Relaxed point defects in MgSnN2 (I41/amd)

Each is one defect in a periodic cell, named by the atoms that it adds and removes. Nearby atoms may have rearranged, and its site needn't be the most stable one. Unless it was free, the lattice is the bulk crystal's, which may come from another functional.

One interstitial Mg atom (Mg21N40Sn20, charge +2), loosely relaxed in r2SCAN:
81
Lattice="-8.9187 4.4593 0 -4.4593 -8.9187 0 4.4593 0 8.9757" pbc="T T T"
Mg -3.757 -4.478 -0.001
N -6.683 -5.578 1.044
N -2.321 -5.546 0.98
N -6.687 -1.103 1.039
N -2.22 -1.101 1.043
N -6.671 3.347 1.036
Mg -8.907 -5.573 1.119
Sn -11.148 -3.345 1.128
Sn -6.689 -3.333 1.13
Mg -8.895 -1.118 1.148
Mg -4.463 -1.122 1.145
Sn -6.646 1.122 1.124
Sn -2.263 1.085 1.126
Mg -8.868 3.378 1.113
N -4.464 -7.846 1.236
N -8.92 -3.329 1.188
Sn -2.037 -3.202 1.234
N -8.868 1.124 1.203
N -4.448 1.108 1.206
N -4.501 -3.3 1.303
Mg -4.691 -5.851 1.579
N -6.7 -3.355 3.296
N -11.145 -3.336 3.281
N -2.202 -3.337 3.321
Mg -6.669 -1.123 3.349
N -6.672 1.112 3.283
N -2.22 1.119 3.295
Sn -4.444 -7.864 3.41
Mg -2.222 -5.573 3.409
Sn -8.917 -3.356 3.353
Sn -4.467 -3.337 3.398
N -8.917 -1.11 3.42
N -4.436 -1.108 3.436
Mg -2.222 -1.09 3.396
N 0.016 -1.123 3.433
Sn -8.855 1.112 3.379
Sn -4.453 1.121 3.372
Mg -6.658 3.343 3.351
N -8.92 -5.583 3.454
Mg -6.743 -5.575 3.465
N -4.464 -5.579 3.523
N -8.914 -3.352 5.513
Mg -2.261 -3.355 5.54
N -4.454 -3.336 5.539
N 0.018 -3.342 5.476
N -4.461 1.112 5.548
N 0.012 1.118 5.542
Mg -2.208 -7.796 5.62
Sn -4.447 -5.579 5.639
Mg -6.69 -3.374 5.558
Sn -8.912 -1.141 5.566
N -6.66 -1.127 5.644
Sn -4.405 -1.105 5.57
Sn 0.022 -1.045 5.572
Mg -6.671 1.105 5.581
Mg -2.229 1.129 5.627
Sn -4.466 3.35 5.621
N -6.684 -5.579 5.701
N -2.232 -5.571 5.675
N -2.206 -1.11 5.692
N 2.231 -1.122 5.69
Mg -0.196 -3.055 7.421
N -0.027 -5.65 7.662
Sn -6.496 -1.278 7.732
N -0.006 -1.056 7.747
N -4.441 -5.583 7.784
Sn -2.214 -5.595 7.841
Mg -8.922 -3.355 7.845
N -4.416 -1.112 7.762
Sn 2.221 -1.106 7.847
Mg -4.443 1.128 7.834
N -4.471 3.333 7.783
N -2.226 -7.815 7.945
Sn -6.682 -5.587 7.853
N -6.671 -3.381 7.937
Mg -4.4 -3.39 7.854
N -2.204 -3.338 7.925
Sn -2.235 -1.07 7.862
N -2.227 1.123 7.94
Mg 0.012 1.124 7.852
N 2.118 -3.371 7.992

One interstitial Sn atom (Mg20N40Sn21, charge +4), loosely relaxed in r2SCAN:
81
Lattice="-8.9187 4.4593 0 -4.4593 -8.9187 0 4.4593 0 8.9757" pbc="T T T"
Mg -4.516 -5.531 1.008
Sn -11.141 -3.372 0.967
N -11.149 -1.064 0.974
Mg -8.867 -1.082 0.986
N -6.685 -1.075 1.006
N -6.693 3.365 0.988
Mg -8.918 -5.542 1.073
N -6.696 -5.504 1.054
N -8.918 -3.296 1.133
Sn -6.693 -3.297 1.078
Sn -2.227 -3.256 1.051
Mg -4.474 -1.065 1.112
N -2.22 -1.09 1.065
Sn -6.682 1.141 1.077
Sn -2.238 1.168 1.144
Mg -8.902 3.377 1.083
N -4.461 -7.762 1.154
N -4.452 -3.305 1.189
N -8.925 1.148 1.165
N -4.454 1.152 1.195
Sn -2.227 -5.349 3.019
N -11.144 -3.276 3.033
N -2.224 -3.277 3.225
N -6.692 1.132 3.237
Sn -4.496 -7.824 3.279
Mg -6.72 -5.536 3.321
Sn -8.884 -3.366 3.273
N -6.723 -3.296 3.277
Sn -4.524 -3.227 3.331
Mg -6.682 -1.068 3.323
Mg -2.228 -1.055 3.347
Sn -4.48 1.144 3.332
Sn -8.85 1.213 3.321
N -2.2 1.169 3.294
Mg -6.675 3.348 3.293
N -8.94 -5.541 3.425
N -4.348 -5.531 3.413
N -9.033 -1.082 3.398
N -4.447 -1.064 3.422
N 0.025 -1.07 3.423
Mg -2.245 -7.03 4.785
N -9.243 -3.279 5.459
N -4.467 -3.278 5.471
N 0 -3.309 5.47
N -4.45 1.126 5.485
N 0.322 1.181 5.459
N -6.685 -5.535 5.634
Sn -4.479 -5.465 5.622
Sn 0.004 -5.481 5.617
Mg -6.673 -3.297 5.576
Mg -2.224 -3.243 5.621
N -6.731 -1.1 5.609
Sn -4.443 -1.07 5.577
Sn 0.014 -1.122 5.584
Mg -6.688 1.096 5.556
Mg -2.252 1.143 5.573
Sn -4.465 3.319 5.571
N -2.236 -5.328 5.688
N -2.187 -1.049 5.653
N -6.683 3.181 5.712
Mg -2.214 -8.373 6.328
N -4.474 -1.085 7.726
N 0.041 -1.074 7.745
N -4.481 3.381 7.726
Sn -6.697 -5.57 7.805
N -4.473 -5.525 7.753
N 0.007 -5.534 7.76
N -6.713 -3.3 7.834
Mg -4.445 -3.297 7.818
Mg -0.027 -3.325 7.826
Sn -6.689 -1.095 7.766
Sn -2.205 -1.077 7.819
Mg -4.427 1.115 7.805
Mg -0.001 -7.752 7.909
Sn -2.247 -5.507 7.865
N 2.229 -3.388 7.903
N -2.22 -3.292 7.903
Sn 2.229 -1.306 7.949
N -2.206 1.142 7.879
Mg -0.005 1.166 7.922
N -2.238 -7.699 8.069

One interstitial Sn atom (Mg20N40Sn21, charge +2), loosely relaxed in r2SCAN:
81
Lattice="-8.9187 4.4593 0 -4.4593 -8.9187 0 4.4593 0 8.9757" pbc="T T T"
Sn -3.213 -4.117 0.216
N -6.754 -5.614 1.041
N -11.122 -1.323 0.961
N -6.73 -1.094 1.042
N -2.265 -0.943 0.997
N -6.648 3.342 1.033
Mg -8.762 3.449 1.042
Mg -8.932 -5.594 1.127
Sn -11.139 -3.408 1.119
Sn -6.81 -3.352 1.11
Mg -8.946 -1.097 1.127
Mg -4.5 -1.115 1.122
Sn -6.63 1.118 1.127
Sn -2.276 1.121 1.12
N -4.465 -7.85 1.206
N -8.934 -3.354 1.191
N -4.757 -3.302 1.245
N -8.769 1.142 1.236
N -4.473 1.101 1.206
Mg -4.72 -5.832 1.37
Sn -1.777 -2.782 1.664
N -6.734 -3.369 3.306
N -11.149 -3.345 3.292
Mg -6.664 -1.169 3.343
N -6.625 1.105 3.32
N -2.22 1.132 3.308
Sn -4.445 -7.842 3.378
Mg -6.737 -5.582 3.423
N -4.454 -5.582 3.435
Mg -2.222 -5.562 3.383
Sn -8.939 -3.352 3.377
Sn -4.493 -3.352 3.378
N -8.926 -1.107 3.432
N -4.433 -1.12 3.43
N -0.018 -1.149 3.429
Sn -4.439 1.122 3.372
Mg -6.652 3.356 3.386
N -8.925 -5.572 3.457
Sn -8.723 1.063 3.458
N -2.267 -3.297 3.551
Mg -2.25 -0.988 3.624
Mg -6.71 -3.428 5.508
N -4.5 -3.362 5.532
N 0.012 -3.359 5.498
N -4.435 1.104 5.519
N 0.005 1.117 5.521
Mg -2.219 -7.8 5.617
Sn -4.459 -5.592 5.598
Mg -2.303 -3.354 5.601
N -8.929 -3.336 5.558
N -6.687 -1.191 5.596
Sn -8.92 -1.138 5.601
Sn -4.428 -1.11 5.569
Sn 0.027 -1.065 5.588
N 2.227 -1.079 5.648
Mg -6.647 1.091 5.563
Mg -2.231 1.141 5.64
Sn -4.47 3.335 5.618
N -6.692 -5.606 5.665
N -2.21 -5.583 5.703
N -2.216 -1.086 5.731
Mg -0.293 -3.18 7.439
N -6.687 1.144 7.593
Sn -6.523 -1.444 7.652
N -4.452 -1.137 7.739
Sn -6.675 -5.63 7.82
N -4.461 -5.613 7.756
N 0.054 -5.5 7.837
Mg -8.939 -3.39 7.847
Mg -4.428 -3.432 7.808
N -0.022 -1.117 7.752
Sn 2.22 -1.139 7.811
Mg -4.499 1.103 7.823
Mg 0.011 1.103 7.833
N -4.461 3.323 7.785
N -2.221 -7.805 7.914
Sn -2.257 -5.603 7.853
N -6.694 -3.476 7.887
N -2.295 -3.358 7.874
Sn -2.261 -1.078 7.87
N -2.237 1.108 7.933

One interstitial Sn atom (Mg20N40Sn21, charge +3, atomic moments summing to 0.8 μB), loosely relaxed in r2SCAN:
81
Lattice="-8.9187 4.4593 0 -4.4593 -8.9187 0 4.4593 0 8.9757" pbc="T T T"
Sn -3.423 -4.259 0.094
N -6.749 -5.598 1.046
N -11.13 -1.253 0.958
N -6.716 -1.094 1.038
N -2.26 -1.007 1.01
N -6.653 3.336 1.033
Mg -8.929 -5.589 1.136
Sn -11.143 -3.4 1.132
Sn -6.796 -3.344 1.118
Mg -8.916 -1.103 1.141
Mg -4.493 -1.102 1.131
Sn -6.626 1.12 1.128
Sn -2.285 1.101 1.127
Mg -8.78 3.431 1.079
N -4.465 -7.856 1.225
N -8.941 -3.339 1.196
N -8.792 1.137 1.226
N -4.463 1.102 1.213
N -4.703 -3.265 1.27
Mg -4.769 -5.878 1.487
Sn -1.818 -2.902 1.52
N -6.723 -3.363 3.297
N -11.151 -3.34 3.289
Mg -6.664 -1.152 3.343
N -6.635 1.104 3.305
N -2.217 1.127 3.298
Sn -4.442 -7.859 3.398
Mg -6.752 -5.58 3.448
Mg -2.218 -5.569 3.389
Sn -8.938 -3.348 3.377
Sn -4.495 -3.349 3.395
N -8.92 -1.104 3.422
N -4.43 -1.125 3.426
N 0 -1.146 3.43
Sn -8.75 1.082 3.438
Sn -4.444 1.126 3.38
Mg -6.648 3.348 3.385
N -8.925 -5.569 3.465
N -4.453 -5.572 3.467
N -2.241 -3.322 3.451
Mg -2.231 -1.023 3.539
Mg -6.709 -3.418 5.503
N 0.02 -3.361 5.489
N -4.485 -3.349 5.537
N -4.441 1.103 5.53
N 0.008 1.124 5.53
Mg -2.211 -7.791 5.618
Sn -4.457 -5.589 5.614
Mg -2.304 -3.363 5.554
N -8.923 -3.329 5.555
N -6.68 -1.17 5.614
Sn -8.915 -1.135 5.582
Sn -4.398 -1.102 5.556
Sn 0.033 -1.042 5.576
Mg -6.652 1.092 5.593
Mg -2.228 1.139 5.63
Sn -4.469 3.342 5.626
N -6.691 -5.596 5.676
N -2.21 -5.575 5.702
N -2.201 -1.105 5.708
N 2.23 -1.091 5.664
Mg -0.351 -3.079 7.381
Sn -6.438 -1.455 7.647
N -4.415 -1.125 7.74
N -0.015 -1.087 7.747
N -6.68 1.149 7.708
Sn -6.678 -5.624 7.828
N -4.46 -5.609 7.764
N 0.001 -5.562 7.796
Mg -4.405 -3.442 7.822
Sn 2.219 -1.106 7.817
Mg -4.469 1.113 7.825
Mg 0.009 1.115 7.835
N -4.468 3.327 7.789
N -2.22 -7.805 7.939
Sn -2.262 -5.599 7.855
N -6.689 -3.462 7.92
Mg -8.933 -3.382 7.86
N -2.286 -3.351 7.902
Sn -2.256 -1.059 7.866
N -2.234 1.114 7.938

N in place of one Mg atom (Mg19N41Sn20, charge +1), loosely relaxed in r2SCAN:
80
Lattice="-8.9187 4.4593 0 -4.4593 -8.9187 0 4.4593 0 8.9757" pbc="T T T"
N -10.955 -1.138 1.001
N -6.69 -1.115 1.026
N -2.21 -1.114 1.028
N -6.797 3.41 1.039
N -4.632 -7.38 1.123
N -4.912 -6.056 1.082
N -6.241 -5.776 1.095
Mg -9.105 -5.574 1.127
Sn -2.314 -3.458 1.113
Sn -11.143 -3.253 1.11
Sn -6.59 -3.331 1.124
Mg -8.869 -1.131 1.094
Mg -4.48 -1.105 1.136
Sn -2.364 0.99 1.12
Sn -6.729 1.092 1.115
Mg -8.968 3.197 1.109
N -8.849 -3.434 1.189
N -4.449 -3.18 1.225
N -8.929 1.094 1.188
N -4.487 1.16 1.208
N -11.204 -3.34 3.248
Mg -2.27 -5.588 3.336
Sn -8.897 -3.37 3.334
N -6.68 -3.391 3.268
Sn -4.455 -3.405 3.349
N -2.233 -3.363 3.266
Sn -8.943 1.098 3.329
N -6.707 1.124 3.262
N -2.234 1.108 3.3
Mg -6.735 3.361 3.342
N -8.908 -5.589 3.402
N -8.901 -1.143 3.408
Mg -6.67 -1.124 3.36
Mg -2.245 -1.13 3.366
N -0.025 -1.048 3.387
Sn -4.49 1.115 3.393
Sn -4.495 -7.754 3.477
Mg -6.661 -5.594 3.482
N -4.458 -1.096 3.459
N -4.475 -5.597 3.602
N -8.929 -3.374 5.483
N -4.457 -3.343 5.534
N -0.004 -3.318 5.468
Sn -8.901 -1.11 5.523
N -4.469 1.135 5.546
Mg -2.242 -7.811 5.594
N -2.228 -5.581 5.636
Mg -2.228 -3.354 5.571
Mg -6.68 -3.345 5.607
Sn -4.465 -1.138 5.61
Sn -0.01 -1.125 5.602
Mg -6.705 1.105 5.599
Mg -2.251 1.104 5.646
N -0.015 1.099 5.595
Sn -4.48 3.341 5.602
N -6.704 -5.573 5.725
Sn -4.454 -5.552 5.682
N -6.673 -1.123 5.668
N -2.222 -1.13 5.69
N 2.223 -1.113 5.667
N 0.003 -5.578 7.601
Sn -2.166 -5.593 7.75
Mg -8.942 -3.316 7.725
Sn -6.728 -1.122 7.848
N -4.436 -1.134 7.753
Sn -2.227 -1.122 7.839
N -0.006 -1.123 7.769
Sn 2.21 -1.148 7.835
Mg -4.485 1.086 7.847
Mg -0.013 1.121 7.826
N -4.498 3.372 7.798
N -2.243 -7.786 7.918
Sn -6.749 -5.563 7.864
N -4.415 -5.574 7.85
N -6.722 -3.351 7.939
Mg 0.006 -3.385 7.888
N 2.214 -3.354 7.928
Mg -4.439 -3.35 7.881
N -2.241 1.132 7.947
N -2.203 -3.411 7.96

N in place of one Mg atom (Mg19N41Sn20, charge +3), loosely relaxed in r2SCAN:
80
Lattice="-8.9187 4.4593 0 -4.4593 -8.9187 0 4.4593 0 8.9757" pbc="T T T"
N -6.869 -5.56 1.026
N -6.585 -1.195 1.041
N -2.288 -1.125 1.016
N -6.711 3.317 1.037
Mg -8.976 -5.583 1.087
Sn -11.248 -3.41 1.135
Sn -6.75 -3.435 1.122
Sn -2.107 -3.219 1.091
Mg -8.743 -1.129 1.128
Mg -4.436 -0.947 1.104
Sn -6.652 1.123 1.122
Sn -2.165 1.209 1.114
Mg -8.911 3.3 1.101
N -4.488 -8.004 1.19
N -2.696 -5.539 1.174
N -4.31 -3.854 1.223
N -8.996 -3.266 1.208
N -8.909 1.052 1.209
N -4.452 1.134 1.205
N -3.89 -5.079 1.663
N -4.355 -5.509 2.861
N -2.276 -3.362 3.249
Sn -4.463 -7.887 3.31
Mg -6.736 -5.558 3.276
Sn -8.957 -3.363 3.346
N -6.639 -3.36 3.258
N -11.179 -3.34 3.28
N -6.685 1.103 3.27
N -2.203 1.158 3.273
N -8.938 -5.567 3.445
N -8.923 -1.116 3.408
Mg -6.666 -1.112 3.357
N -4.435 -1.114 3.419
Mg -2.231 -1.096 3.368
Sn -8.892 1.109 3.376
Sn -4.449 1.147 3.352
Mg -6.694 3.33 3.379
Mg -2.159 -5.596 3.47
Sn -4.477 -3.238 3.463
N -0.023 -1.154 3.462
N -8.922 -3.353 5.481
N -0.014 -3.356 5.512
N -4.454 1.115 5.507
N -0.008 1.177 5.459
Mg -2.245 -7.804 5.6
N -6.649 -5.562 5.649
Mg -6.708 -3.354 5.606
N -4.468 -3.393 5.559
Mg -2.233 -3.354 5.643
Sn -8.907 -1.138 5.552
N -6.663 -1.124 5.638
Sn -4.462 -1.071 5.644
Sn -0.007 -1.143 5.608
Mg -6.682 1.115 5.583
Mg -2.223 1.128 5.578
Sn -4.472 3.357 5.593
N -2.299 -5.566 5.653
N -2.255 -1.126 5.702
N 2.211 -1.118 5.683
Sn -4.466 -5.582 5.784
N -0.018 -5.591 7.628
N -4.454 3.33 7.739
Sn -6.722 -5.593 7.849
N -4.497 -5.567 7.845
Mg 0.017 -3.406 7.784
Sn -6.775 -1.111 7.791
N -4.515 -1.12 7.837
N 0.008 -1.13 7.773
Sn 2.225 -1.082 7.827
Mg -4.451 1.096 7.816
N -2.238 -7.793 7.924
Mg -0.015 -7.782 7.891
Sn -2.173 -5.576 7.887
N 2.236 -3.375 7.942
Mg -4.498 -3.326 7.908
Sn -2.206 -1.13 7.857
N -2.229 1.093 7.942
Mg 0.007 1.127 7.896
N -2.201 -3.354 7.963
N -6.716 -3.292 7.972

N in place of one Mg atom (Mg19N41Sn20, charge -1), loosely relaxed in r2SCAN:
80
Lattice="-8.9187 4.4593 0 -4.4593 -8.9187 0 4.4593 0 8.9757" pbc="T T T"
N -10.942 -1.133 1.013
N -6.692 -1.113 1.043
N -4.869 -5.986 1.138
N -6.267 -5.732 1.082
Mg -9.084 -5.575 1.116
Sn -2.323 -3.456 1.118
Sn -6.592 -3.373 1.108
Sn -11.187 -3.249 1.117
Mg -8.865 -1.133 1.092
Mg -4.478 -1.093 1.132
N -2.209 -1.114 1.053
Sn -2.323 1.022 1.114
Sn -6.726 1.088 1.112
Mg -8.968 3.206 1.12
N -6.795 3.403 1.055
N -4.608 -7.39 1.153
N -8.844 -3.43 1.166
N -4.452 -3.16 1.219
N -8.927 1.095 1.178
N -4.485 1.153 1.183
Mg -2.272 -5.588 3.342
Sn -8.904 -3.374 3.329
N -6.691 -3.381 3.27
N -2.235 -3.372 3.278
Sn -0.025 -3.353 3.337
N -11.139 -3.343 3.262
N -6.695 1.116 3.264
N -2.283 1.104 3.303
Mg -6.727 3.358 3.346
Sn -4.499 -7.746 3.408
N -8.908 -5.59 3.395
Mg -6.652 -5.596 3.417
Sn -4.462 -3.411 3.351
N -8.903 -1.128 3.413
Mg -6.672 -1.131 3.354
Mg -2.248 -1.131 3.361
N -0.023 -1.111 3.386
Sn -4.481 1.112 3.387
N -4.464 -1.111 3.453
N -4.469 -5.57 3.63
N -8.921 -3.378 5.504
N -0.003 -3.315 5.494
Sn -8.907 -1.119 5.53
Mg -2.237 -7.815 5.597
Mg -6.687 -3.35 5.602
Mg -2.23 -3.357 5.599
N -4.46 -3.335 5.555
Sn -4.47 -1.136 5.609
Sn -0.012 -1.121 5.591
N 2.227 -1.129 5.643
Mg -6.705 1.106 5.598
N -4.483 1.129 5.562
Mg -2.252 1.107 5.623
N -0.012 1.087 5.569
Sn -4.473 3.344 5.6
N -6.717 -5.579 5.696
Sn -4.452 -5.562 5.691
N -2.227 -5.588 5.662
N -6.669 -1.121 5.652
N -2.231 -1.117 5.663
N 0.031 -5.574 7.587
Mg -0.024 -7.768 7.792
N -4.49 -5.581 7.84
Sn -2.148 -5.601 7.815
N -4.453 -1.126 7.758
Sn -2.23 -1.129 7.837
N -0.008 -1.118 7.771
Sn 2.211 -1.139 7.839
Mg -4.487 1.089 7.843
Mg -0.012 1.11 7.827
N -4.485 3.363 7.801
N -2.244 -7.856 7.905
Sn -6.741 -5.564 7.857
N -6.723 -3.352 7.941
Mg -4.446 -3.351 7.88
Mg 0 -3.383 7.866
N -2.206 -3.348 7.926
N 2.21 -3.346 7.93
Sn -6.736 -1.125 7.852
N -2.248 1.115 7.934

N in place of one Mg atom (Mg19N41Sn20, charge -3), loosely relaxed in r2SCAN:
80
Lattice="-8.9187 4.4593 0 -4.4593 -8.9187 0 4.4593 0 8.9757" pbc="T T T"
N -4.043 -3.803 0.645
N -6.842 -5.617 1.048
N -10.896 -1.207 1.022
Mg -8.96 -5.618 1.103
Sn -2.122 -3.437 1.078
Sn -11.204 -3.306 1.102
Mg -8.859 -1.162 1.098
N -6.745 -1.064 1.058
N -2.253 -1.133 1.055
Mg -4.467 -1.044 1.139
Sn -6.695 1.098 1.125
Sn -2.16 1.145 1.119
Mg -8.923 3.31 1.132
N -6.689 3.313 1.051
N -4.449 -7.969 1.203
N -8.926 -3.404 1.183
Sn -6.783 -3.434 1.169
N -8.908 1.129 1.198
N -4.473 1.088 1.193
N -4.802 -3.021 1.477
Mg -2.284 -5.581 3.249
Sn -4.463 -7.776 3.332
Mg -6.665 -5.586 3.334
N -11.155 -3.363 3.283
N -2.234 -3.375 3.305
Mg -2.249 -1.149 3.333
N -6.709 1.101 3.311
N -2.221 1.102 3.294
N -8.948 -5.624 3.44
Sn -8.96 -3.397 3.365
N -6.811 -3.374 3.392
Sn -0.006 -3.357 3.383
Mg -6.683 -1.154 3.368
N -8.93 -1.128 3.426
N -0.009 -1.137 3.448
Sn -4.451 1.098 3.368
Mg -6.708 3.326 3.358
Sn -4.484 -3.411 3.464
N -4.462 -1.084 3.5
N -4.464 -5.609 3.564
N -8.97 -3.41 5.541
N -0.006 -3.36 5.537
Sn -8.931 -1.176 5.543
N -4.428 1.117 5.526
N 0.002 1.072 5.534
Mg -2.239 -7.826 5.643
Mg -6.719 -3.375 5.623
N -4.458 -3.363 5.59
Mg -2.232 -3.382 5.621
Sn -4.468 -1.121 5.636
Sn -0.002 -1.123 5.602
Mg -6.663 1.084 5.605
Mg -2.217 1.092 5.608
Sn -4.463 3.32 5.613
N -6.7 -5.603 5.7
Sn -4.437 -5.621 5.662
N -2.241 -5.602 5.725
N -6.677 -1.155 5.682
N -2.214 -1.141 5.695
N 2.219 -1.127 5.684
N 0.015 -5.659 7.595
Mg 0.031 -3.413 7.703
N -4.474 -5.608 7.787
Mg -4.469 -3.369 7.846
N -4.426 -1.147 7.763
N 0.001 -1.133 7.775
N -6.537 1.084 7.764
Mg -4.422 1.084 7.799
N -4.458 3.324 7.782
N -2.23 -7.839 7.932
Mg -0.006 -7.82 7.862
Sn -6.697 -5.594 7.859
Sn -2.129 -5.584 7.908
N -6.699 -3.381 7.914
N -2.224 -3.374 7.938
Sn -2.216 -1.164 7.873
Sn 2.226 -1.179 7.87
Sn -6.755 -1.114 7.887
N -2.221 1.094 7.917
Mg 0.015 1.096 7.87

N in place of one Mg atom (Mg19N41Sn20, charge -5), loosely relaxed in r2SCAN:
80
Lattice="-8.9187 4.4593 0 -4.4593 -8.9187 0 4.4593 0 8.9757" pbc="T T T"
N -4.466 -8.116 1.048
Sn -11.19 -3.43 1.046
Mg -8.937 -5.589 1.091
N -6.836 -5.587 1.059
Sn -6.617 -3.402 1.113
N -8.906 -3.315 1.105
Sn -2.303 -3.301 1.057
N -4.487 -3.103 1.144
Mg -8.838 -1.124 1.07
N -6.685 -1.1 1.076
N -2.246 -1.105 1.062
Mg -4.455 -1.048 1.128
N -8.902 1.071 1.125
Sn -6.68 1.092 1.117
N -4.455 1.1 1.131
Sn -2.144 1.151 1.101
Mg -8.945 3.242 1.115
N -6.667 3.285 1.069
N -2.513 -5.596 1.356
N -3.741 -5.665 1.645
Sn -4.424 -7.664 3.251
Sn -4.45 -3.383 3.334
Sn -8.937 -3.339 3.315
N -6.715 -3.338 3.347
Sn -0.033 -3.336 3.341
N -6.69 1.112 3.341
Sn -4.453 1.118 3.343
N -2.227 1.138 3.314
N -2.222 -7.794 3.369
N -8.939 -5.578 3.416
Mg -6.686 -5.563 3.356
N -2.255 -3.34 3.381
N -8.951 -1.099 3.4
Mg -6.677 -1.122 3.364
N -4.454 -1.1 3.444
Mg -2.222 -1.101 3.353
N -0.002 -1.131 3.402
Mg -6.714 3.352 3.369
Mg -2.282 -5.559 3.524
N -4.557 -5.494 3.73
N -8.926 -3.349 5.522
N -0.008 -3.332 5.52
N -4.458 1.109 5.53
Mg -2.242 -7.799 5.593
Mg -6.694 -3.356 5.6
N -4.465 -3.293 5.593
Mg -2.237 -3.329 5.61
Sn -8.931 -1.114 5.574
N -6.696 -1.117 5.634
Sn -4.451 -1.124 5.602
N -2.21 -1.098 5.632
Sn -0.003 -1.078 5.551
N 2.222 -1.088 5.626
Mg -6.706 1.126 5.583
Mg -2.211 1.117 5.568
N 0.001 1.115 5.55
Sn -4.473 3.345 5.586
N -6.739 -5.601 5.669
Sn -4.478 -5.566 5.732
N -2.234 -5.57 5.693
N -0.039 -5.584 7.671
N -0.015 -1.089 7.734
N -4.49 3.297 7.739
Sn -6.738 -5.622 7.838
N -4.446 -5.585 7.809
N -6.703 -3.487 7.825
N 2.201 -3.235 7.783
Sn -6.741 -1.11 7.826
N -4.339 -1.102 7.775
Sn -2.195 -1.117 7.833
Sn 2.224 -1.096 7.828
Mg -4.486 1.092 7.817
Mg 0.011 1.115 7.848
N -2.23 -7.819 7.869
Sn -2.165 -5.571 7.89
Mg -8.912 -3.353 7.863
Mg 0.005 -3.351 7.856
Mg -4.461 -3.325 7.857
N -2.206 -3.35 7.873
N -2.218 1.125 7.871

N in place of one Mg atom (Mg19N41Sn20, charge +2, atomic moments summing to 0.7 μB), loosely relaxed in r2SCAN:
80
Lattice="-8.9187 4.4593 0 -4.4593 -8.9187 0 4.4593 0 8.9757" pbc="T T T"
N -6.88 -5.568 1.018
N -6.584 -1.191 1.045
N -2.284 -1.139 1.02
N -6.708 3.322 1.04
Mg -8.978 -5.578 1.087
Sn -11.244 -3.383 1.131
Sn -6.708 -3.442 1.12
Sn -2.138 -3.258 1.114
Mg -8.748 -1.13 1.134
Mg -4.433 -0.955 1.11
Sn -6.659 1.126 1.121
Sn -2.166 1.203 1.111
Mg -8.917 3.298 1.11
N -4.486 -8.006 1.181
N -2.651 -5.501 1.183
N -8.991 -3.269 1.199
N -8.911 1.056 1.206
N -4.457 1.131 1.202
N -4.334 -3.814 1.257
N -3.977 -5.146 1.604
N -4.361 -5.51 2.92
Sn -4.46 -7.841 3.302
Mg -6.708 -5.564 3.268
Sn -8.945 -3.362 3.338
N -6.653 -3.361 3.263
N -11.171 -3.34 3.279
N -2.237 -3.343 3.285
N -6.684 1.103 3.272
N -2.212 1.144 3.272
N -8.935 -5.571 3.441
Mg -2.174 -5.577 3.437
Sn -4.453 -3.27 3.445
N -8.918 -1.117 3.408
Mg -6.664 -1.12 3.356
N -4.438 -1.124 3.423
Mg -2.225 -1.095 3.367
Sn -8.899 1.113 3.379
Sn -4.447 1.142 3.352
Mg -6.696 3.34 3.368
N -0.013 -1.137 3.464
N -8.923 -3.357 5.481
N -0.003 -3.349 5.521
Sn -8.906 -1.136 5.546
N -4.455 1.111 5.51
N -0.007 1.18 5.462
Mg -2.241 -7.804 5.594
N -6.648 -5.566 5.648
Mg -6.705 -3.352 5.601
N -4.466 -3.386 5.556
Mg -2.226 -3.349 5.624
Sn -4.471 -1.082 5.643
Sn -0.001 -1.131 5.608
Mg -6.684 1.113 5.593
Mg -2.224 1.126 5.581
Sn -4.471 3.355 5.587
N -2.29 -5.567 5.655
N -6.668 -1.125 5.652
N -2.255 -1.119 5.706
N 2.214 -1.116 5.685
Sn -4.457 -5.578 5.769
N -0.024 -5.589 7.623
N -4.455 3.326 7.736
N -4.499 -5.568 7.835
Mg 0.011 -3.4 7.785
Sn -6.783 -1.111 7.816
N -4.514 -1.12 7.839
N 0.005 -1.125 7.774
Sn 2.223 -1.096 7.832
Mg -4.458 1.095 7.826
N -2.24 -7.799 7.922
Mg -0.017 -7.785 7.889
Sn -6.72 -5.587 7.854
Sn -2.18 -5.577 7.881
N 2.229 -3.37 7.941
Mg -4.492 -3.327 7.907
Sn -2.208 -1.132 7.861
N -2.231 1.094 7.939
Mg 0.005 1.127 7.893
N -2.207 -3.353 7.954
N -6.717 -3.306 7.959
